Relaxed structures from a DFT study of the gas-phase reaction Al(CH3)3 + Si(OCH3)(OSiH3)3 → Al(CH3O)(CH3)2 + Si(CH3)(OSiH3)3; second reactant: a molecular model of a methoxy group, surface modeled: silica

They can include metastable forms and fragments. Learned potentials proposed many of the starting structures.

The products' complex (1 Al, 4 C, 21 H, 4 O and 4 Si atoms, singlet), relaxed in ωB97X-D3(BJ):
34
pbc="F F F"
Al -0.206 1.424 -0.013
C -1.707 2.149 -1.054
H -2.558 2.377 -0.388
H -1.456 3.084 -1.583
H -2.094 1.438 -1.806
C 1.717 -2.49 -1.794
H 1.217 -2.506 -2.774
H 2.739 -2.104 -1.919
H 1.789 -3.532 -1.444
C 1.32 2.555 0.463
H 1.077 3.22 1.311
H 1.638 3.211 -0.366
H 2.196 1.959 0.771
C -1.472 0.739 2.302
H -1.112 1.717 2.675
H -1.435 0.029 3.145
H -2.531 0.856 2.005
O -0.687 0.263 1.232
Si 0.767 -1.524 -0.544
O -0.697 -2.169 -0.373
Si -2.197 -1.906 0.266
H -3.016 -3.038 -0.245
H -2.801 -0.65 -0.233
H -2.201 -1.976 1.743
O 1.622 -1.386 0.81
Si 1.407 -1.126 2.429
H 0.142 -1.716 2.92
H 2.529 -1.864 3.072
H 1.539 0.3 2.796
O 0.568 0.051 -1.17
Si 0.906 0.549 -2.744
H -0.026 -0.137 -3.666
H 2.306 0.194 -3.06
H 0.717 2.011 -2.764
